Relaxed structures from a DFT study of benzene adsorbed on α-quartz SiO2(0001) with 9.7 geminal silanols per nm²

They can include metastable forms and reference structures, such as a clean host or a free molecule. Learned potentials proposed many of the starting structures, and made any amorphous part.

A slab (C6H34O84Si35), relaxed in r2SCAN+rVV10 with the first 56 atoms held:
159
Lattice="12.8783 0 0 -6.4392 11.153 0 0 0 30" pbc="T T F"
O 4.898 0.035 5
H 0.004 0.703 5.009
O 0.299 1.628 5
H 8.283 2.296 5.009
O 8.578 3.221 5
H 3.683 3.89 5.009
O 3.978 4.815 5
H -0.916 5.483 5.009
O -0.621 6.408 5
H 7.363 7.076 5.009
O 7.658 8.001 5
H 2.764 8.669 5.009
O 3.058 9.595 5
H -1.836 10.263 5.009
H 6.634 0.006 5.192
H 2.035 1.599 5.192
H 10.314 3.192 5.192
H 5.714 4.786 5.192
H 1.115 6.379 5.192
H -3.485 7.972 5.192
H 4.794 9.565 5.192
O 7.541 0.274 5.441
O 2.942 1.867 5.441
O -1.658 3.46 5.441
O 6.621 5.053 5.441
O 2.022 6.647 5.441
O -2.578 8.24 5.441
O 5.701 9.833 5.441
Si 4.106 0.968 6.098
Si -0.493 2.562 6.098
Si 7.786 4.155 6.098
Si 3.187 5.748 6.098
Si -1.413 7.341 6.098
Si 6.866 8.935 6.098
Si 2.267 10.528 6.098
O 9.677 0.513 6.697
O 5.077 2.107 6.697
O 0.478 3.7 6.697
O 8.757 5.293 6.697
O 4.157 6.887 6.697
O -0.442 8.48 6.697
O -5.042 10.073 6.697
O -0.869 1.538 7.291
O 7.41 3.131 7.291
O 2.81 4.724 7.291
O -1.789 6.317 7.291
O 6.49 7.911 7.291
O 1.891 9.504 7.291
O -2.709 11.097 7.291
Si 10.744 0.739 7.89
Si 6.144 2.333 7.89
Si 1.545 3.926 7.89
Si -3.054 5.519 7.89
Si 5.224 7.113 7.89
Si 0.625 8.706 7.89
Si -3.974 10.299 7.89
O 6.617 0.914 8.486
O 2.023 2.505 8.478
O 10.295 4.098 8.483
O 5.698 5.695 8.488
O 1.096 7.286 8.486
O -3.502 8.879 8.485
O 4.774 10.472 8.486
O 10.067 1.574 9.096
O 5.466 3.169 9.095
O 0.869 4.759 9.097
O 9.148 6.353 9.096
O 4.544 7.949 9.095
O -0.052 9.542 9.095
O -4.655 11.133 9.094
Si 1.746 1.476 9.691
Si 10.024 3.068 9.698
Si 5.43 4.662 9.702
Si 0.829 6.253 9.7
Si -3.769 7.848 9.699
Si 4.507 9.442 9.702
Si -0.09 11.036 9.701
O 4.897 0.094 10.378
O 0.291 1.693 10.357
O 8.573 3.273 10.375
O 3.978 4.871 10.379
O -0.625 6.455 10.374
O 7.659 8.053 10.38
O 3.061 9.654 10.39
O 7.492 0.121 10.82
O 2.882 1.709 10.816
O -1.712 3.312 10.817
O 6.574 4.899 10.82
O 1.972 6.492 10.818
O -2.623 8.087 10.815
O 5.656 9.679 10.815
Si 4.185 1.038 11.481
Si -0.408 2.632 11.472
Si 7.868 4.211 11.489
Si 3.27 5.812 11.486
Si -1.328 7.402 11.481
Si 6.951 8.998 11.486
Si 2.349 10.599 11.496
O 9.852 0.544 12.004
O 5.24 2.148 11.98
O 0.663 3.728 11.975
O 8.942 5.302 11.996
O 4.339 6.908 11.992
O -0.249 8.49 11.98
O -4.856 10.093 11.987
O 3.74 0.21 12.798
O -0.843 1.798 12.784
O 7.414 3.381 12.799
O 2.819 4.986 12.8
O -1.781 6.581 12.798
O 6.501 8.171 12.799
O 1.892 9.769 12.807
Si 10.792 0.891 13.28
Si 6.157 2.482 13.278
Si 1.565 4.08 13.276
Si -3.027 5.67 13.286
Si 5.255 7.26 13.284
Si 0.648 8.853 13.282
Si -3.947 10.453 13.28
O 5.107 10.775 13.945
O 6.86 1.215 13.984
O 2.299 2.828 13.991
O -2.279 4.431 14.008
O 6.002 6.01 13.989
O 1.394 7.607 14
O -3.203 9.202 13.99
H 6.444 0.35 14.158
H 1.89 1.96 14.175
H 10.204 3.554 14.192
H 5.594 5.14 14.175
H 0.986 6.735 14.177
H -3.612 8.333 14.175
H 4.673 9.937 14.194
O 1.564 0.189 14.293
O 9.92 1.809 14.309
H 4.289 3.201 14.283
O 5.243 3.393 14.288
H -0.316 4.784 14.274
O 0.638 4.979 14.281
H 7.97 6.376 14.275
O 8.924 6.572 14.289
H 3.373 7.965 14.27
O 4.33 8.142 14.306
H -1.259 9.524 14.251
O -0.305 9.723 14.289
H -5.83 11.147 14.268
H 9.009 1.535 14.501
H 2.249 9.15 16.245
H 0.535 10.902 16.53
C 2.533 10.127 16.619
H 4.609 9.619 16.83
C 1.566 11.113 16.785
C 3.857 10.389 16.956
C 8.362 1.209 17.282
H 7.607 1.976 17.409
C 10.652 0.485 17.454
C 9.686 1.471 17.616
H 11.684 0.69 17.714
H 9.965 2.445 18

A slab (C6H34O84Si35), relaxed in r2SCAN+rVV10 with the first 56 atoms held:
159
Lattice="12.8783 0 0 -6.4392 11.153 0 0 0 30" pbc="T T F"
O 4.898 0.035 5
H 0.004 0.703 5.009
O 0.299 1.628 5
H 8.283 2.296 5.009
O 8.578 3.221 5
H 3.683 3.89 5.009
O 3.978 4.815 5
H -0.916 5.483 5.009
O -0.621 6.408 5
H 7.363 7.076 5.009
O 7.658 8.001 5
H 2.764 8.669 5.009
O 3.058 9.595 5
H -1.836 10.263 5.009
H 6.634 0.006 5.192
H 2.035 1.599 5.192
H 10.314 3.192 5.192
H 5.714 4.786 5.192
H 1.115 6.379 5.192
H -3.485 7.972 5.192
H 4.794 9.565 5.192
O 7.541 0.274 5.441
O 2.942 1.867 5.441
O -1.658 3.46 5.441
O 6.621 5.053 5.441
O 2.022 6.647 5.441
O -2.578 8.24 5.441
O 5.701 9.833 5.441
Si 4.106 0.968 6.098
Si -0.493 2.562 6.098
Si 7.786 4.155 6.098
Si 3.187 5.748 6.098
Si -1.413 7.341 6.098
Si 6.866 8.935 6.098
Si 2.267 10.528 6.098
O 9.677 0.513 6.697
O 5.077 2.107 6.697
O 0.478 3.7 6.697
O 8.757 5.293 6.697
O 4.157 6.887 6.697
O -0.442 8.48 6.697
O -5.042 10.073 6.697
O -0.869 1.538 7.291
O 7.41 3.131 7.291
O 2.81 4.724 7.291
O -1.789 6.317 7.291
O 6.49 7.911 7.291
O 1.891 9.504 7.291
O -2.709 11.097 7.291
Si 10.744 0.739 7.89
Si 6.144 2.333 7.89
Si 1.545 3.926 7.89
Si -3.054 5.519 7.89
Si 5.224 7.113 7.89
Si 0.625 8.706 7.89
Si -3.974 10.299 7.89
O 6.618 0.912 8.482
O 2.017 2.506 8.485
O 10.298 4.101 8.488
O 5.698 5.693 8.484
O 1.095 7.284 8.481
O -3.502 8.88 8.488
O 4.778 10.473 8.486
O 10.067 1.575 9.095
O 5.466 3.167 9.095
O 0.867 4.76 9.096
O 9.144 6.356 9.095
O 4.546 7.948 9.095
O -0.055 9.539 9.095
O -4.653 11.134 9.095
Si 1.747 1.475 9.7
Si 10.029 3.068 9.702
Si 5.428 4.662 9.698
Si 0.827 6.255 9.697
Si -3.772 7.849 9.702
Si 4.508 9.442 9.701
Si -0.097 11.034 9.694
O 4.888 0.091 10.364
O 0.295 1.683 10.376
O 8.576 3.275 10.376
O 3.975 4.871 10.371
O -0.623 6.461 10.377
O 7.658 8.062 10.386
O 3.055 9.652 10.375
O 7.48 0.116 10.817
O 2.889 1.713 10.82
O -1.706 3.305 10.821
O 6.571 4.898 10.817
O 1.973 6.5 10.81
O -2.627 8.082 10.82
O 5.65 9.679 10.821
Si 4.189 1.03 11.48
Si -0.411 2.619 11.49
Si 7.868 4.216 11.484
Si 3.271 5.819 11.476
Si -1.33 7.401 11.487
Si 6.947 9.003 11.495
Si 2.344 10.596 11.48
O 9.841 0.551 11.978
O 5.262 2.124 11.981
O 0.66 3.713 11.998
O 8.94 5.309 11.989
O 4.344 6.911 11.977
O -0.261 8.497 11.991
O -4.868 10.101 12.005
O 3.75 0.195 12.791
O -0.865 1.788 12.798
O 7.417 3.389 12.799
O 2.818 4.999 12.792
O -1.778 6.571 12.801
O 6.496 8.17 12.805
O 1.9 9.766 12.796
Si 10.762 0.881 13.274
Si 6.166 2.482 13.279
Si 1.583 4.076 13.281
Si -3.03 5.667 13.283
Si 5.248 7.257 13.279
Si 0.652 8.859 13.281
Si -3.946 10.459 13.291
O 6.908 1.234 13.994
O 2.357 2.839 13.975
O -2.295 4.415 14.002
O 5.99 6.003 13.983
O 1.392 7.608 13.995
O -3.213 9.202 14.001
O 5.037 10.761 13.96
H 6.499 0.365 14.18
H 1.942 1.991 14.238
H 10.176 3.54 14.165
H 5.579 5.136 14.172
H 0.984 6.739 14.178
H -3.624 8.333 14.18
H 4.619 9.899 14.152
O 1.612 0.232 14.304
H 8.883 1.591 14.267
O 9.839 1.778 14.29
H 4.28 3.183 14.263
O 5.236 3.376 14.284
H -0.297 4.767 14.281
O 0.656 4.965 14.299
H 7.97 6.37 14.278
O 8.924 6.565 14.291
H 3.358 7.938 14.274
O 4.312 8.135 14.295
H -1.228 9.56 14.281
O -0.273 9.754 14.292
H 0.67 0.027 14.414
H -1.039 3.1 16.215
H 11.03 0.801 16.61
C -0.366 2.352 16.62
C 12.055 1.058 16.847
H 1.302 3.697 16.756
C 0.948 2.689 16.931
C 0.034 0.1 17.376
C 1.804 1.73 17.461
H 6.115 10.244 17.551
C 1.348 0.435 17.681
H 2.828 1.992 17.7
H -4.422 10.84 18.09

A slab (C6H34O84Si35), relaxed in r2SCAN+rVV10 with the first 56 atoms held:
159
Lattice="12.8783 0 0 -6.4392 11.153 0 0 0 30" pbc="T T F"
O 4.898 0.035 5
H 0.004 0.703 5.009
O 0.299 1.628 5
H 8.283 2.296 5.009
O 8.578 3.221 5
H 3.683 3.89 5.009
O 3.978 4.815 5
H -0.916 5.483 5.009
O -0.621 6.408 5
H 7.363 7.076 5.009
O 7.658 8.001 5
H 2.764 8.669 5.009
O 3.058 9.595 5
H -1.836 10.263 5.009
H 6.634 0.006 5.192
H 2.035 1.599 5.192
H 10.314 3.192 5.192
H 5.714 4.786 5.192
H 1.115 6.379 5.192
H -3.485 7.972 5.192
H 4.794 9.565 5.192
O 7.541 0.274 5.441
O 2.942 1.867 5.441
O -1.658 3.46 5.441
O 6.621 5.053 5.441
O 2.022 6.647 5.441
O -2.578 8.24 5.441
O 5.701 9.833 5.441
Si 4.106 0.968 6.098
Si -0.493 2.562 6.098
Si 7.786 4.155 6.098
Si 3.187 5.748 6.098
Si -1.413 7.341 6.098
Si 6.866 8.935 6.098
Si 2.267 10.528 6.098
O 9.677 0.513 6.697
O 5.077 2.107 6.697
O 0.478 3.7 6.697
O 8.757 5.293 6.697
O 4.157 6.887 6.697
O -0.442 8.48 6.697
O -5.042 10.073 6.697
O -0.869 1.538 7.291
O 7.41 3.131 7.291
O 2.81 4.724 7.291
O -1.789 6.317 7.291
O 6.49 7.911 7.291
O 1.891 9.504 7.291
O -2.709 11.097 7.291
Si 10.744 0.739 7.89
Si 6.144 2.333 7.89
Si 1.545 3.926 7.89
Si -3.054 5.519 7.89
Si 5.224 7.113 7.89
Si 0.625 8.706 7.89
Si -3.974 10.299 7.89
O 6.614 0.911 8.481
O 2.016 2.507 8.488
O 10.297 4.099 8.486
O 5.698 5.692 8.481
O 1.097 7.286 8.485
O -3.501 8.881 8.488
O 4.779 10.472 8.484
O 10.066 1.574 9.095
O 5.464 3.166 9.095
O 0.867 4.761 9.095
O 9.147 6.355 9.095
O 4.546 7.947 9.096
O -0.052 9.54 9.096
O -4.654 11.136 9.095
Si 1.747 1.476 9.703
Si 10.028 3.068 9.7
Si 5.423 4.661 9.694
Si 0.827 6.255 9.7
Si -3.769 7.848 9.702
Si 4.509 9.441 9.698
Si -0.092 11.035 9.697
O 4.897 0.087 10.378
O 0.299 1.688 10.387
O 8.575 3.278 10.375
O 3.969 4.872 10.364
O -0.624 6.463 10.376
O 7.656 8.054 10.377
O 3.056 9.65 10.372
O 7.493 0.127 10.81
O 2.892 1.709 10.82
O -1.709 3.305 10.82
O 6.561 4.896 10.816
O 1.969 6.493 10.82
O -2.626 8.085 10.821
O 5.651 9.677 10.818
Si 4.19 1.028 11.487
Si -0.412 2.63 11.495
Si 7.864 4.222 11.48
Si 3.269 5.81 11.48
Si -1.33 7.4 11.49
Si 6.949 8.996 11.485
Si 2.351 10.599 11.476
O 9.864 0.538 11.977
O 5.259 2.124 11.991
O 0.652 3.727 12.004
O 8.922 5.331 11.976
O 4.343 6.904 11.981
O -0.26 8.494 11.998
O -4.858 10.089 11.989
O 3.742 0.199 12.801
O -0.863 1.798 12.806
O 7.42 3.393 12.796
O 2.831 4.975 12.791
O -1.785 6.568 12.798
O 6.498 8.17 12.799
O 1.898 9.78 12.792
Si 10.768 0.884 13.28
Si 6.171 2.486 13.281
Si 1.574 4.086 13.29
Si -3.036 5.661 13.273
Si 5.246 7.262 13.279
Si 0.664 8.856 13.281
Si -3.949 10.447 13.284
O 6.913 1.235 13.994
O 2.306 2.828 14
O -2.321 4.387 13.958
O 5.988 6.014 13.993
O 1.438 7.618 13.974
O -3.214 9.195 14.001
O 5.071 10.783 13.983
H 6.504 0.367 14.179
H 1.895 1.96 14.18
H 10.138 3.526 14.151
H 5.579 5.145 14.18
H 1.023 6.771 14.237
H -3.622 8.32 14.165
H 4.66 9.916 14.172
O 1.564 0.191 14.291
H 8.878 1.564 14.275
O 9.831 1.761 14.296
H 4.292 3.187 14.281
O 5.247 3.38 14.292
O 0.692 5.013 14.302
H 7.962 6.37 14.264
O 8.918 6.558 14.289
H 3.36 7.963 14.264
O 4.316 8.155 14.285
H -1.217 9.547 14.278
O -0.264 9.743 14.3
H -5.829 11.149 14.278
H -0.249 4.806 14.414
H -1.935 7.887 16.205
H -2.777 5.599 16.593
C -1.272 7.128 16.609
H 0.413 8.45 16.749
C -1.749 5.841 16.832
C 0.045 7.446 16.922
C -0.906 4.869 17.359
H -1.278 3.865 17.53
C 0.887 6.474 17.45
C 0.413 5.185 17.667
H 1.915 6.721 17.692
H 1.071 4.427 18.075

A slab (C6H34O84Si35), relaxed in r2SCAN+rVV10 with the first 56 atoms held:
159
Lattice="12.8783 0 0 -6.4392 11.153 0 0 0 30" pbc="T T F"
O 4.898 0.035 5
H 0.004 0.703 5.009
O 0.299 1.628 5
H 8.283 2.296 5.009
O 8.578 3.221 5
H 3.683 3.89 5.009
O 3.978 4.815 5
H -0.916 5.483 5.009
O -0.621 6.408 5
H 7.363 7.076 5.009
O 7.658 8.001 5
H 2.764 8.669 5.009
O 3.058 9.595 5
H -1.836 10.263 5.009
H 6.634 0.006 5.192
H 2.035 1.599 5.192
H 10.314 3.192 5.192
H 5.714 4.786 5.192
H 1.115 6.379 5.192
H -3.485 7.972 5.192
H 4.794 9.565 5.192
O 7.541 0.274 5.441
O 2.942 1.867 5.441
O -1.658 3.46 5.441
O 6.621 5.053 5.441
O 2.022 6.647 5.441
O -2.578 8.24 5.441
O 5.701 9.833 5.441
Si 4.106 0.968 6.098
Si -0.493 2.562 6.098
Si 7.786 4.155 6.098
Si 3.187 5.748 6.098
Si -1.413 7.341 6.098
Si 6.866 8.935 6.098
Si 2.267 10.528 6.098
O 9.677 0.513 6.697
O 5.077 2.107 6.697
O 0.478 3.7 6.697
O 8.757 5.293 6.697
O 4.157 6.887 6.697
O -0.442 8.48 6.697
O -5.042 10.073 6.697
O -0.869 1.538 7.291
O 7.41 3.131 7.291
O 2.81 4.724 7.291
O -1.789 6.317 7.291
O 6.49 7.911 7.291
O 1.891 9.504 7.291
O -2.709 11.097 7.291
Si 10.744 0.739 7.89
Si 6.144 2.333 7.89
Si 1.545 3.926 7.89
Si -3.054 5.519 7.89
Si 5.224 7.113 7.89
Si 0.625 8.706 7.89
Si -3.974 10.299 7.89
O 6.617 0.913 8.485
O 2.02 2.506 8.484
O 10.295 4.099 8.484
O 5.698 5.693 8.484
O 1.097 7.286 8.485
O -3.503 8.878 8.482
O 4.777 10.472 8.485
O 10.066 1.574 9.095
O 5.468 3.168 9.097
O 0.867 4.761 9.095
O 9.147 6.354 9.096
O 4.546 7.947 9.096
O -0.051 9.541 9.096
O -4.65 11.134 9.096
Si 1.75 1.476 9.698
Si 10.029 3.068 9.7
Si 5.431 4.663 9.699
Si 0.83 6.255 9.7
Si -3.77 7.849 9.698
Si 4.508 9.441 9.7
Si -0.088 11.036 9.7
O 4.899 0.091 10.379
O 0.298 1.684 10.372
O 8.579 3.276 10.381
O 3.981 4.871 10.378
O -0.621 6.465 10.379
O 7.658 8.056 10.379
O 3.056 9.648 10.377
O 7.495 0.122 10.817
O 2.892 1.712 10.819
O -1.704 3.308 10.815
O 6.576 4.902 10.816
O 1.975 6.493 10.817
O -2.624 8.091 10.813
O 5.652 9.677 10.817
Si 4.191 1.032 11.486
Si -0.406 2.627 11.482
Si 7.872 4.221 11.487
Si 3.273 5.815 11.485
Si -1.328 7.412 11.483
Si 6.949 8.999 11.486
Si 2.355 10.597 11.485
O 9.868 0.536 11.983
O 5.258 2.129 11.991
O 0.667 3.722 11.98
O 8.941 5.317 11.991
O 4.341 6.911 11.99
O -0.257 8.509 11.984
O -4.861 10.097 11.989
O 3.74 0.204 12.799
O -0.85 1.8 12.795
O 7.416 3.398 12.801
O 2.823 4.988 12.799
O -1.782 6.592 12.799
O 6.501 8.173 12.801
O 1.902 9.772 12.8
Si 10.775 0.898 13.281
Si 6.168 2.49 13.285
Si 1.57 4.083 13.277
Si -3.022 5.673 13.283
Si 5.251 7.267 13.285
Si 0.652 8.864 13.28
Si -3.953 10.456 13.283
O 6.905 1.242 14.002
O 2.306 2.835 13.999
O -2.265 4.43 13.984
O 5.991 6.016 13.996
O 1.388 7.613 13.993
O -3.219 9.206 14.003
O 5.076 10.793 13.981
H 6.498 0.371 14.183
H 1.895 1.964 14.176
H 10.213 3.568 14.218
H 5.581 5.148 14.182
H 0.978 6.742 14.168
H -3.625 8.335 14.184
H 4.659 9.932 14.18
H 0.608 0.027 14.283
O 1.566 0.208 14.289
H 8.895 1.6 14.281
O 9.847 1.802 14.274
H 4.287 3.193 14.278
O 5.24 3.388 14.29
H -0.304 4.766 14.296
O 0.645 4.989 14.279
H 7.974 6.366 14.282
O 8.928 6.56 14.299
H 3.371 7.966 14.282
O 4.325 8.16 14.296
H -1.228 9.564 14.28
O -0.274 9.76 14.289
H 0.938 2.976 16.412
C -0.045 2.654 16.735
H 0.489 0.575 16.81
H -0.846 4.646 16.781
C -1.049 3.594 16.943
C -0.299 1.304 16.959
C 11.32 0.896 17.385
C 10.572 3.185 17.37
H 9.79 3.919 17.532
C 10.317 1.836 17.591
H 4.683 10.998 17.558
H 9.336 1.518 17.922
